Relaxed surfaces of LaRuGe (P4/nmm)

Miller indices refer to the conventional cell with roughly a = 4.3 Å, c = 7.1 Å. A slab's termination, or an adsorbate's site, needn't be the most stable one. Unless it was free, the lattice is the bulk crystal's, which may come from another functional.

A (001) slab with H added as an adsorbate (Ge8HLa8Ru8), relaxed in RPBE with the first 16 atoms held:
25
Lattice="4.3819 4.3819 0 -4.3819 4.3819 0 0 0 27.2185" pbc="T T F"
La -1.095 3.286 6.654
La 3.286 3.286 6.654
Ge 1.095 1.095 7.464
Ge 1.095 5.477 7.464
Ru -1.095 1.095 8.777
Ru -3.286 3.286 8.777
Ru 1.095 3.286 8.777
Ru -1.095 5.477 8.777
Ge -1.095 3.286 10.093
Ge 3.286 3.286 10.093
La 1.095 1.095 11.005
La 1.095 5.477 11.005
La -1.095 3.286 13.713
La 3.286 3.286 13.713
Ge 1.095 1.095 14.625
Ge 1.095 5.477 14.625
Ru -1.095 1.095 15.925
Ru 1.096 3.286 15.856
Ru -1.095 5.477 15.925
Ru -3.287 3.286 15.984
Ge -1.008 3.286 17.193
Ge 3.199 3.286 17.194
La -3.286 5.261 18.193
La 1.096 5.694 18.193
H -3.287 3.287 19.519

A (001) slab with H added as an adsorbate (Ge8HLa8Ru8), relaxed in RPBE with the first 16 atoms held:
25
Lattice="4.3819 4.3819 0 -4.3819 4.3819 0 0 0 27.2185" pbc="T T F"
La -1.095 3.286 6.654
La 3.286 3.286 6.654
Ge 1.095 1.095 7.464
Ge 1.095 5.477 7.464
Ru -1.095 1.095 8.777
Ru -3.286 3.286 8.777
Ru 1.095 3.286 8.777
Ru -1.095 5.477 8.777
Ge -1.095 3.286 10.093
Ge 3.286 3.286 10.093
La 1.095 1.095 11.005
La 1.095 5.477 11.005
La -1.095 3.286 13.713
La 3.286 3.286 13.713
Ge 1.095 1.095 14.625
Ge 1.095 5.477 14.625
Ru -1.096 1.121 15.953
Ru -3.264 3.287 15.974
Ru 1.07 3.287 15.953
Ru -1.096 5.455 15.974
Ge -1.094 7.667 17.106
Ge -1.098 3.288 17.336
La 1.084 1.107 18.095
La 1.142 5.43 18.1
H 3.08 3.493 18.853

A (001) slab with CH3 added as an adsorbate (CGe8H3La8Ru8), relaxed in RPBE with the first 16 atoms held:
28
Lattice="4.3819 4.3819 0 -4.3819 4.3819 0 0 0 27.2185" pbc="T T F"
La -1.095 3.286 6.654
La 3.286 3.286 6.654
Ge 1.095 1.095 7.464
Ge 1.095 5.477 7.464
Ru -1.095 1.095 8.777
Ru -3.286 3.286 8.777
Ru 1.095 3.286 8.777
Ru -1.095 5.477 8.777
Ge -1.095 3.286 10.093
Ge 3.286 3.286 10.093
La 1.095 1.095 11.005
La 1.095 5.477 11.005
La -1.095 3.286 13.713
La 3.286 3.286 13.713
Ge 1.095 1.095 14.625
Ge 1.095 5.477 14.625
Ru -3.286 3.288 15.851
Ru -1.095 5.476 15.927
Ru 3.286 5.476 15.927
Ru 1.095 3.286 15.994
Ge -1.197 3.284 17.194
Ge -0.994 7.666 17.194
La 1.095 1.321 18.207
La 1.095 5.236 18.189
C 1.095 3.194 20.229
H 0.204 2.658 20.624
H 1.987 2.658 20.624
H 1.095 4.14 20.815

A (001) slab with CH3 added as an adsorbate (CGe8H3La8Ru8), relaxed in RPBE with the first 16 atoms held:
28
Lattice="4.3819 4.3819 0 -4.3819 4.3819 0 0 0 27.2185" pbc="T T F"
La -1.095 3.286 6.654
La 3.286 3.286 6.654
Ge 1.095 1.095 7.464
Ge 1.095 5.477 7.464
Ru -1.095 1.095 8.777
Ru -3.286 3.286 8.777
Ru 1.095 3.286 8.777
Ru -1.095 5.477 8.777
Ge -1.095 3.286 10.093
Ge 3.286 3.286 10.093
La 1.095 1.095 11.005
La 1.095 5.477 11.005
La -1.095 3.286 13.713
La 3.286 3.286 13.713
Ge 1.095 1.095 14.625
Ge 1.095 5.477 14.625
Ru -1.087 1.096 15.923
Ru -3.287 3.295 15.923
Ru 1.095 3.278 15.919
Ru -1.104 5.478 15.92
Ge -1.095 3.289 17.2
Ge 3.285 3.286 17.2
La 1.096 5.479 18.026
La 1.092 1.093 18.346
C 1.022 1.063 20.874
H 0.155 1.624 21.277
H -3.428 4.427 21.306
H -2.462 5.91 21.329
